Relaxed structures from a DFT study of ClF3 adsorbed on TiN(111), with a full layer of NH in the places of the next N

They can include metastable forms and reference structures, such as a clean host or a free molecule. Learned potentials proposed many of the starting structures, and made any amorphous part.

A slab (ClF3H12N48O12Ti48), relaxed in r2SCAN+rVV10 with the first 48 atoms held:
124
Lattice="10.3475 0 0 -5.1737 8.9612 0 0 0 31" pbc="T T F"
O 1.725 0 5
O 6.898 0 5
O -0.862 1.494 5
O 4.311 1.494 5
O 1.725 2.987 5
O 6.898 2.987 5
O -0.862 4.481 5
O 4.311 4.481 5
O -3.449 5.974 5
O 1.725 5.974 5
O -0.862 7.468 5
O 4.311 7.468 5
Ti 3.449 0 5.95
Ti 8.623 0 5.95
Ti 0.862 1.494 5.95
Ti 6.036 1.494 5.95
Ti -1.725 2.987 5.95
Ti 3.449 2.987 5.95
Ti 0.862 4.481 5.95
Ti 6.036 4.481 5.95
Ti -1.725 5.974 5.95
Ti 3.449 5.974 5.95
Ti -4.311 7.468 5.95
Ti 0.862 7.468 5.95
N 0 0 7.17
N 5.174 0 7.17
N 2.587 1.494 7.17
N 7.761 1.494 7.17
N 0 2.987 7.17
N 5.174 2.987 7.17
N -2.587 4.481 7.17
N 2.587 4.481 7.17
N 0 5.974 7.17
N 5.174 5.974 7.17
N -2.587 7.468 7.17
N 2.587 7.468 7.17
Ti 1.725 0 8.389
Ti 6.898 0 8.389
Ti -0.862 1.494 8.389
Ti 4.311 1.494 8.389
Ti 1.725 2.987 8.389
Ti 6.898 2.987 8.389
Ti -0.862 4.481 8.389
Ti 4.311 4.481 8.389
Ti -3.449 5.974 8.389
Ti 1.725 5.974 8.389
Ti -0.862 7.468 8.389
Ti 4.311 7.468 8.389
N 3.453 0.005 9.606
N 0.865 1.494 9.61
N 6.041 1.501 9.61
N -1.722 2.987 9.611
N 3.449 2.991 9.612
N 0.858 4.481 9.611
N 6.036 4.482 9.609
N -1.723 5.974 9.608
N 3.445 5.974 9.611
N -4.309 7.464 9.607
N 0.862 7.471 9.609
N 3.449 8.96 9.609
Ti 5.184 0.02 10.814
Ti 2.59 1.498 10.835
Ti 7.771 1.488 10.825
Ti 0.008 2.981 10.829
Ti 5.173 2.997 10.828
Ti -2.586 4.484 10.817
Ti 2.57 4.484 10.829
Ti 0.002 5.982 10.824
Ti 5.165 5.97 10.818
Ti -2.577 7.477 10.811
Ti 2.584 7.471 10.838
Ti -5.17 8.955 10.816
N 1.722 0.005 12.038
N 4.314 1.494 12.048
N 6.896 2.988 12.037
N -0.862 4.485 12.041
N -3.446 5.971 12.028
N -0.865 7.46 12.034
N 4.313 7.472 12.042
N 6.897 -0.001 12.052
N -0.868 1.504 12.051
N 1.725 2.994 12.058
N 4.327 4.483 12.052
N 1.728 5.973 12.056
Ti 8.626 0.018 13.308
Ti 0.861 1.509 13.302
Ti 6.031 1.482 13.284
Ti -1.747 3.03 13.338
Ti 3.458 2.989 13.299
Ti 0.876 4.497 13.31
Ti 3.476 5.985 13.305
Ti -4.307 7.488 13.261
Ti 0.868 7.457 13.299
Ti -1.726 8.953 13.288
Ti 6.074 4.497 13.379
Ti -1.744 5.939 13.362
N 2.59 1.491 14.343
N 7.757 1.489 14.341
N 5.173 2.978 14.349
N 7.759 4.481 14.287
N 0.005 5.979 14.349
N 5.176 5.989 14.341
N -2.586 7.486 14.29
N 2.595 7.471 14.348
N -5.169 8.96 14.345
N -0.004 8.954 14.344
N 0.004 2.989 14.352
N 2.595 4.483 14.351
H -2.63 7.337 15.319
H 2.594 1.444 15.359
H 7.704 1.606 15.353
H -0.054 3.021 15.367
H 5.275 2.985 15.363
H 2.613 4.504 15.367
H -0.187 6.024 15.366
H 5.299 6.135 15.363
H 2.595 7.457 15.366
H 5.215 8.835 15.357
H -0.032 8.898 15.36
H 7.453 3.865 15.911
F 7.22 3.253 16.606
F 5.726 6.767 16.949
F -0.916 6.325 17.025
Cl -2.761 6.518 17.105

A slab (ClF3H12N48O12Ti48), relaxed in r2SCAN+rVV10 with the first 48 atoms held:
124
Lattice="10.3475 0 0 -5.1737 8.9612 0 0 0 31" pbc="T T F"
O 1.725 0 5
O 6.898 0 5
O -0.862 1.494 5
O 4.311 1.494 5
O 1.725 2.987 5
O 6.898 2.987 5
O -0.862 4.481 5
O 4.311 4.481 5
O -3.449 5.974 5
O 1.725 5.974 5
O -0.862 7.468 5
O 4.311 7.468 5
Ti 3.449 0 5.95
Ti 8.623 0 5.95
Ti 0.862 1.494 5.95
Ti 6.036 1.494 5.95
Ti -1.725 2.987 5.95
Ti 3.449 2.987 5.95
Ti 0.862 4.481 5.95
Ti 6.036 4.481 5.95
Ti -1.725 5.974 5.95
Ti 3.449 5.974 5.95
Ti -4.311 7.468 5.95
Ti 0.862 7.468 5.95
N 0 0 7.17
N 5.174 0 7.17
N 2.587 1.494 7.17
N 7.761 1.494 7.17
N 0 2.987 7.17
N 5.174 2.987 7.17
N -2.587 4.481 7.17
N 2.587 4.481 7.17
N 0 5.974 7.17
N 5.174 5.974 7.17
N -2.587 7.468 7.17
N 2.587 7.468 7.17
Ti 1.725 0 8.389
Ti 6.898 0 8.389
Ti -0.862 1.494 8.389
Ti 4.311 1.494 8.389
Ti 1.725 2.987 8.389
Ti 6.898 2.987 8.389
Ti -0.862 4.481 8.389
Ti 4.311 4.481 8.389
Ti -3.449 5.974 8.389
Ti 1.725 5.974 8.389
Ti -0.862 7.468 8.389
Ti 4.311 7.468 8.389
N 3.436 0 9.596
N 8.624 0.002 9.611
N 0.855 1.492 9.611
N 6.044 1.491 9.61
N 3.45 2.989 9.61
N 8.624 2.982 9.612
N 0.871 4.495 9.6
N 6.043 4.47 9.599
N -1.724 5.975 9.61
N 3.45 5.98 9.613
N 0.868 7.471 9.612
N 6.029 7.472 9.611
Ti 5.131 0.002 10.792
Ti 2.575 1.484 10.826
Ti 0.024 3.03 10.803
Ti 5.19 2.983 10.825
Ti 2.586 4.493 10.833
Ti 7.758 4.47 10.834
Ti 5.196 5.936 10.8
Ti 0.013 5.981 10.827
Ti -2.6 7.48 10.825
Ti 10.304 0.003 10.879
Ti 7.787 1.458 10.879
Ti 2.614 7.513 10.881
N 1.718 0.001 12.044
N 6.849 0.004 12.011
N -0.842 1.524 12.022
N 4.312 1.494 12.037
N 1.721 2.991 12.047
N 6.903 2.979 12.049
N -0.856 4.475 12.048
N 4.317 4.491 12.045
N 6.897 5.974 12.046
N 4.338 7.434 12.018
N -0.859 7.474 12.037
N 1.731 5.987 12.052
Ti 0.827 1.504 13.235
Ti 6.07 1.458 13.248
Ti 6.006 7.469 13.237
Ti 3.438 0.006 13.297
Ti 8.646 2.932 13.251
Ti 3.453 2.999 13.275
Ti 0.868 4.5 13.333
Ti 6.045 4.47 13.317
Ti -1.72 5.976 13.277
Ti 3.471 6.06 13.27
Ti 0.915 7.526 13.264
N 5.159 0.004 14.326
N 2.59 1.502 14.33
N 0.007 2.994 14.341
N 5.171 2.982 14.336
N -2.578 4.475 14.334
N 2.597 4.497 14.335
N 0.004 5.99 14.338
N 5.181 5.971 14.342
N -2.58 7.465 14.331
N 2.568 7.466 14.446
N 7.703 1.534 14.486
N -5.044 8.949 14.521
H 0.766 0.042 15.32
H 5.152 0.001 15.342
Ti 8.753 0.081 15.327
H 2.588 1.555 15.344
H 7.443 2.097 15.298
H -0.071 2.874 15.349
H 5.117 2.907 15.348
H -2.501 4.486 15.347
H 2.663 4.469 15.348
H 2.281 6.925 15.264
H -2.579 7.407 15.346
H 5.146 6.016 15.356
H -0.044 6.061 15.351
F 9.216 1.303 16.62
F 3.511 7.838 16.84
Cl 1.466 8.383 17.385
F -0.153 8.842 17.629

A slab (ClF3H12N48O12Ti48), relaxed in r2SCAN+rVV10 with the first 48 atoms held:
124
Lattice="10.3475 0 0 -5.1737 8.9612 0 0 0 31" pbc="T T F"
O 1.725 0 5
O 6.898 0 5
O -0.862 1.494 5
O 4.311 1.494 5
O 1.725 2.987 5
O 6.898 2.987 5
O -0.862 4.481 5
O 4.311 4.481 5
O -3.449 5.974 5
O 1.725 5.974 5
O -0.862 7.468 5
O 4.311 7.468 5
Ti 3.449 0 5.95
Ti 8.623 0 5.95
Ti 0.862 1.494 5.95
Ti 6.036 1.494 5.95
Ti -1.725 2.987 5.95
Ti 3.449 2.987 5.95
Ti 0.862 4.481 5.95
Ti 6.036 4.481 5.95
Ti -1.725 5.974 5.95
Ti 3.449 5.974 5.95
Ti -4.311 7.468 5.95
Ti 0.862 7.468 5.95
N 0 0 7.17
N 5.174 0 7.17
N 2.587 1.494 7.17
N 7.761 1.494 7.17
N 0 2.987 7.17
N 5.174 2.987 7.17
N -2.587 4.481 7.17
N 2.587 4.481 7.17
N 0 5.974 7.17
N 5.174 5.974 7.17
N -2.587 7.468 7.17
N 2.587 7.468 7.17
Ti 1.725 0 8.389
Ti 6.898 0 8.389
Ti -0.862 1.494 8.389
Ti 4.311 1.494 8.389
Ti 1.725 2.987 8.389
Ti 6.898 2.987 8.389
Ti -0.862 4.481 8.389
Ti 4.311 4.481 8.389
Ti -3.449 5.974 8.389
Ti 1.725 5.974 8.389
Ti -0.862 7.468 8.389
Ti 4.311 7.468 8.389
N 3.437 0.001 9.6
N 8.623 0.001 9.611
N 0.857 1.491 9.613
N 6.043 1.491 9.611
N 3.449 2.988 9.61
N 8.625 2.98 9.611
N 0.871 4.495 9.598
N 6.043 4.47 9.596
N -1.723 5.976 9.61
N 3.45 5.981 9.612
N 0.868 7.471 9.613
N 6.032 7.473 9.612
Ti 5.132 0 10.798
Ti 2.577 1.486 10.829
Ti 0.025 3.029 10.799
Ti 5.19 2.985 10.827
Ti 2.585 4.498 10.825
Ti 7.758 4.467 10.823
Ti 5.197 5.939 10.794
Ti 0.015 5.979 10.834
Ti -2.596 7.479 10.829
Ti 10.302 0.004 10.878
Ti 7.787 1.457 10.877
Ti 2.614 7.511 10.885
N 6.863 0.003 12.022
N -0.843 1.533 12.018
N 4.313 1.49 12.042
N 1.716 2.987 12.044
N 6.904 2.982 12.042
N -0.858 4.482 12.044
N 4.314 4.484 12.039
N 6.894 5.976 12.041
N 4.335 7.426 12.015
N -0.856 7.476 12.046
N 1.713 0.001 12.051
N 1.733 5.984 12.052
Ti 6.06 1.463 13.234
Ti -1.7 2.965 13.237
Ti 3.44 0.004 13.321
Ti 0.793 1.478 13.262
Ti 3.452 2.986 13.276
Ti 0.875 4.497 13.32
Ti 6.046 4.473 13.302
Ti -1.723 5.985 13.278
Ti 3.472 6.023 13.256
Ti 0.907 7.519 13.256
Ti 5.973 7.489 13.258
N 5.165 0.004 14.327
N 2.574 1.497 14.333
N 0.004 2.997 14.342
N 5.167 2.989 14.32
N -2.582 4.489 14.331
N 2.594 4.48 14.336
N 0.003 5.986 14.334
N 5.181 5.964 14.338
N -2.597 7.466 14.335
N 7.713 1.616 14.513
N 2.58 7.388 14.51
N -5.163 8.946 14.453
H 0.601 0.019 15.287
H 5.287 0.013 15.338
Ti 8.516 0.076 15.305
H 2.579 1.563 15.348
H 7.352 2.135 15.32
H 5.128 2.921 15.335
H 2.678 4.44 15.347
H -2.542 4.489 15.346
H -0.055 6.041 15.347
H 2.204 6.879 15.313
H -2.615 7.398 15.348
H -0.026 2.947 15.356
H 5.169 5.957 15.353
F 1.843 8.818 16.577
F 9.421 0.441 16.831
Cl 6.011 1.611 17.356
F 5.164 3.017 17.809

A slab (ClF3H12N48O12Ti48), relaxed in r2SCAN+rVV10 with the first 48 atoms held:
124
Lattice="10.3475 0 0 -5.1737 8.9612 0 0 0 31" pbc="T T F"
O 1.72 0 5
O 6.9 0 5
O -0.86 1.49 5
O 4.31 1.49 5
O 1.72 2.99 5
O 6.9 2.99 5
O -0.86 4.48 5
O 4.31 4.48 5
O 1.72 5.97 5
O 6.897 5.97 5
O -0.86 7.47 5
O 4.31 7.47 5
Ti 3.45 0 5.95
Ti 8.62 0 5.95
Ti 0.86 1.49 5.95
Ti 6.04 1.49 5.95
Ti -1.72 2.99 5.95
Ti 3.45 2.99 5.95
Ti 0.86 4.48 5.95
Ti 6.04 4.48 5.95
Ti -1.72 5.97 5.95
Ti 3.45 5.97 5.95
Ti -4.31 7.47 5.95
Ti 0.86 7.47 5.95
N 0 0 7.17
N 5.17 0 7.17
N 2.59 1.49 7.17
N 7.76 1.49 7.17
N 0 2.99 7.17
N 5.17 2.99 7.17
N 2.59 4.48 7.17
N 7.757 4.48 7.17
N 0 5.97 7.17
N 5.17 5.97 7.17
N -2.59 7.47 7.17
N 2.59 7.47 7.17
Ti 1.72 0 8.39
Ti 6.9 0 8.39
Ti -0.86 1.49 8.39
Ti 4.31 1.49 8.39
Ti 1.72 2.99 8.39
Ti 6.9 2.99 8.39
Ti -0.86 4.48 8.39
Ti 4.31 4.48 8.39
Ti 1.72 5.97 8.39
Ti 6.897 5.97 8.39
Ti -0.86 7.47 8.39
Ti 4.31 7.47 8.39
N 3.45 0.001 9.609
N 8.614 0.001 9.608
N 0.862 1.495 9.607
N 6.035 1.495 9.612
N -1.724 2.99 9.609
N 3.454 2.985 9.611
N 0.864 4.481 9.611
N 6.039 4.481 9.609
N -1.72 5.978 9.612
N 3.449 5.974 9.609
N -4.312 7.467 9.607
N 0.861 7.468 9.613
Ti 5.169 0.004 10.832
Ti 10.33 0.002 10.803
Ti 2.588 1.492 10.82
Ti 7.762 1.502 10.824
Ti 0 2.993 10.83
Ti 5.183 3.001 10.829
Ti -2.579 4.488 10.823
Ti 2.596 4.477 10.822
Ti 0.009 5.966 10.831
Ti 5.175 5.971 10.83
Ti -2.585 7.478 10.823
Ti 2.588 7.463 10.823
N 1.74 0.002 12.031
N 6.901 0 12.038
N -0.863 1.494 12.04
N 1.727 2.994 12.037
N -3.447 5.97 12.038
N 4.31 7.469 12.04
N 4.307 1.489 12.051
N 6.896 2.978 12.055
N -0.864 4.479 12.057
N 4.31 4.485 12.056
N 1.722 5.984 12.053
N -0.866 7.473 12.051
Ti 8.643 0.007 13.289
Ti 0.869 1.495 13.259
Ti 6.026 1.471 13.344
Ti -1.716 2.994 13.319
Ti 3.447 2.993 13.28
Ti 0.859 4.482 13.306
Ti 6.032 4.49 13.306
Ti -1.727 5.98 13.284
Ti 3.455 5.979 13.317
Ti -4.305 7.476 13.262
Ti 0.852 7.506 13.345
Ti 3.497 0.007 13.431
N 5.19 0.002 14.298
N 10.345 0.002 14.295
N 2.574 1.509 14.334
N 7.771 1.494 14.349
N 0.008 2.982 14.345
N 5.175 2.995 14.346
N 0.001 5.971 14.345
N 5.183 5.984 14.345
N -2.599 7.456 14.334
N 2.598 7.47 14.349
N -2.591 4.49 14.354
N 2.584 4.474 14.353
H 2.408 1.587 15.348
H -2.766 7.375 15.348
H -5.019 8.959 15.315
H 7.737 1.395 15.364
H 0.137 2.833 15.35
H 5.144 2.96 15.362
H 2.573 4.434 15.37
H -2.6 4.521 15.371
H -0.027 5.994 15.362
H 5.301 6.115 15.353
H 2.562 7.559 15.364
H 0.672 8.956 15.816
F 1.215 8.952 16.612
F 1.358 1.881 16.898
F -3.766 7.103 16.906
Cl 1.383 0.011 17.031

A slab (ClF3H12N48O12Ti48), relaxed in rev-vdW-DF2 with the first 48 atoms held:
124
Lattice="10.362 0 0 -5.181 8.9737 0 0 0 31.0434" pbc="T T F"
O 1.727 0 5.007
O 6.908 0 5.007
O -0.863 1.496 5.007
O 4.317 1.496 5.007
O 1.727 2.991 5.007
O 6.908 2.991 5.007
O -0.863 4.487 5.007
O 4.317 4.487 5.007
O -3.454 5.982 5.007
O 1.727 5.982 5.007
O -0.863 7.479 5.007
O 4.317 7.479 5.007
Ti 3.454 0 5.958
Ti 8.635 0 5.958
Ti 0.863 1.496 5.958
Ti 6.045 1.496 5.958
Ti -1.727 2.991 5.958
Ti 3.454 2.991 5.958
Ti 0.863 4.487 5.958
Ti 6.045 4.487 5.958
Ti -1.727 5.982 5.958
Ti 3.454 5.982 5.958
Ti -4.317 7.479 5.958
Ti 0.863 7.479 5.958
N 0 0 7.18
N 5.181 0 7.18
N 2.591 1.496 7.18
N 7.772 1.496 7.18
N 0 2.991 7.18
N 5.181 2.991 7.18
N -2.591 4.487 7.18
N 2.591 4.487 7.18
N 0 5.982 7.18
N 5.181 5.982 7.18
N -2.591 7.479 7.18
N 2.591 7.479 7.18
Ti 1.727 0 8.401
Ti 6.908 0 8.401
Ti -0.863 1.496 8.401
Ti 4.317 1.496 8.401
Ti 1.727 2.991 8.401
Ti 6.908 2.991 8.401
Ti -0.863 4.487 8.401
Ti 4.317 4.487 8.401
Ti -3.454 5.982 8.401
Ti 1.727 5.982 8.401
Ti -0.863 7.479 8.401
Ti 4.317 7.479 8.401
N 3.441 0.001 9.613
N 8.634 0.001 9.624
N 0.858 1.493 9.626
N 6.051 1.493 9.624
N 3.454 2.992 9.622
N 8.636 2.985 9.623
N 0.871 4.501 9.611
N 6.052 4.477 9.609
N -1.725 5.985 9.623
N 3.455 5.989 9.625
N -4.322 7.484 9.625
N 0.869 7.481 9.625
Ti 5.141 0.001 10.815
Ti 2.582 1.489 10.844
Ti 0.023 3.033 10.815
Ti 5.195 2.99 10.843
Ti 2.588 4.503 10.841
Ti 7.77 4.476 10.839
Ti 5.204 5.949 10.812
Ti 0.014 5.987 10.848
Ti -2.598 7.489 10.845
Ti 10.319 0.003 10.889
Ti 7.796 1.462 10.889
Ti 2.617 7.519 10.895
N 6.88 0.003 12.041
N -0.847 1.531 12.037
N 4.337 7.443 12.036
N 1.715 0.001 12.066
N 4.32 1.491 12.058
N 1.718 2.991 12.059
N 6.915 2.985 12.058
N -0.86 4.487 12.06
N 4.319 4.492 12.055
N 1.735 5.993 12.066
N 6.902 5.986 12.057
N -0.858 7.486 12.061
Ti 3.444 0.004 13.337
Ti 0.798 1.483 13.275
Ti 6.07 1.464 13.252
Ti -1.704 2.967 13.257
Ti 3.457 2.99 13.289
Ti 0.876 4.504 13.331
Ti 6.054 4.478 13.315
Ti -1.727 5.991 13.292
Ti 3.477 6.024 13.268
Ti 0.899 7.525 13.265
Ti 5.981 7.497 13.274
N 5.167 0.003 14.349
N 5.174 2.993 14.344
N 2.577 1.5 14.359
N 0.005 3.003 14.366
N -2.587 4.495 14.357
N 2.596 4.485 14.361
N 0.001 5.992 14.359
N 5.187 5.973 14.363
N -2.602 7.477 14.361
N 7.729 1.615 14.541
N 2.57 7.386 14.544
N -5.172 8.967 14.475
H 0.603 0.012 15.318
Ti 8.524 0.045 15.33
H 5.319 0.001 15.366
H 2.584 1.564 15.383
H 7.363 2.141 15.354
H 5.144 2.919 15.367
H -0.02 2.964 15.389
H 2.683 4.445 15.382
H -2.55 4.499 15.382
H -0.056 6.05 15.381
H 5.176 5.962 15.387
H 2.204 6.86 15.354
H -2.617 7.41 15.384
F 1.777 8.885 16.598
F 9.427 0.252 16.895
Cl 6.053 1.699 17.401
F 5.271 3.168 17.891

A slab (ClF3H12N48O12Ti48), relaxed in vdW-DF2 with the first 48 atoms held:
124
Lattice="10.6041 0 0 -5.3021 9.1834 0 0 0 31.7688" pbc="T T F"
O 1.768 0 5.124
O 7.069 0 5.124
O -0.883 1.531 5.124
O 4.418 1.531 5.124
O 1.768 3.061 5.124
O 7.069 3.061 5.124
O -0.883 4.592 5.124
O 4.418 4.592 5.124
O -3.535 6.122 5.124
O 1.768 6.122 5.124
O -0.883 7.653 5.124
O 4.418 7.653 5.124
Ti 3.534 0 6.098
Ti 8.837 0 6.098
Ti 0.883 1.531 6.098
Ti 6.186 1.531 6.098
Ti -1.768 3.061 6.098
Ti 3.534 3.061 6.098
Ti 0.883 4.592 6.098
Ti 6.186 4.592 6.098
Ti -1.768 6.122 6.098
Ti 3.534 6.122 6.098
Ti -4.418 7.653 6.098
Ti 0.883 7.653 6.098
N 0 0 7.348
N 5.302 0 7.348
N 2.651 1.531 7.348
N 7.953 1.531 7.348
N 0 3.061 7.348
N 5.302 3.061 7.348
N -2.651 4.592 7.348
N 2.651 4.592 7.348
N 0 6.122 7.348
N 5.302 6.122 7.348
N -2.651 7.653 7.348
N 2.651 7.653 7.348
Ti 1.768 0 8.597
Ti 7.069 0 8.597
Ti -0.883 1.531 8.597
Ti 4.418 1.531 8.597
Ti 1.768 3.061 8.597
Ti 7.069 3.061 8.597
Ti -0.883 4.592 8.597
Ti 4.418 4.592 8.597
Ti -3.535 6.122 8.597
Ti 1.768 6.122 8.597
Ti -0.883 7.653 8.597
Ti 4.418 7.653 8.597
N 3.519 0.002 9.835
N 8.838 0.001 9.85
N 0.876 1.532 9.85
N 6.195 1.524 9.844
N 3.536 3.063 9.846
N 8.838 3.054 9.847
N 0.895 4.609 9.836
N 6.188 4.579 9.838
N -1.768 6.124 9.845
N 3.537 6.133 9.848
N 0.894 7.656 9.846
N 6.177 7.659 9.846
Ti -0.046 9.169 11.043
Ti 10.558 0.023 11.149
Ti 2.638 1.526 11.084
Ti 5.314 3.032 11.079
Ti 0.023 3.131 11.064
Ti 2.661 4.616 11.087
Ti 7.945 4.577 11.075
Ti 0.013 6.135 11.08
Ti 5.325 6.08 11.066
Ti -2.667 7.662 11.093
Ti 7.984 1.488 11.166
Ti 2.696 7.709 11.167
N 1.755 0.007 12.342
N 7.008 0.006 12.303
N 4.413 1.534 12.309
N -0.852 1.592 12.307
N 1.763 3.072 12.317
N 7.077 3.056 12.343
N -0.87 4.597 12.32
N 4.431 4.579 12.312
N 1.774 6.142 12.341
N 7.068 6.119 12.328
N 4.44 7.586 12.305
N -0.879 7.665 12.323
Ti 0.805 1.499 13.595
Ti 6.268 1.493 13.61
Ti 8.858 2.964 13.619
Ti 6.208 4.587 13.638
Ti -1.764 6.134 13.604
Ti 0.937 7.734 13.591
Ti 6.106 7.693 13.592
Ti 3.514 0.038 13.652
Ti 3.518 3.151 13.671
Ti 0.944 4.62 13.732
Ti 3.513 6.233 13.701
N 2.661 4.607 14.599
N -2.649 7.658 14.649
N 5.282 0.014 14.651
N 2.653 1.543 14.656
N 0.006 3.075 14.672
N 5.308 3.066 14.656
N -2.643 4.603 14.659
N -0.016 6.14 14.666
N 5.311 6.124 14.664
N 0.073 0.008 14.803
N 7.916 1.593 14.816
N 2.598 7.618 14.832
H 0.697 0.006 15.62
H 7.61 2.118 15.645
H 5.386 0.021 15.672
H 2.653 1.669 15.672
H -0.025 2.965 15.69
H 5.222 3.028 15.675
H -2.582 4.601 15.679
H -0.032 6.202 15.685
H 5.264 6.19 15.685
H 2.293 7.091 15.662
H -2.66 7.608 15.669
Ti 8.896 0.019 16.055
H 2.907 4.091 16.265
F 9.681 1.415 16.982
F 4.399 7.819 16.983
F 3.113 3.616 17.079
Cl 6.969 0.013 17.462
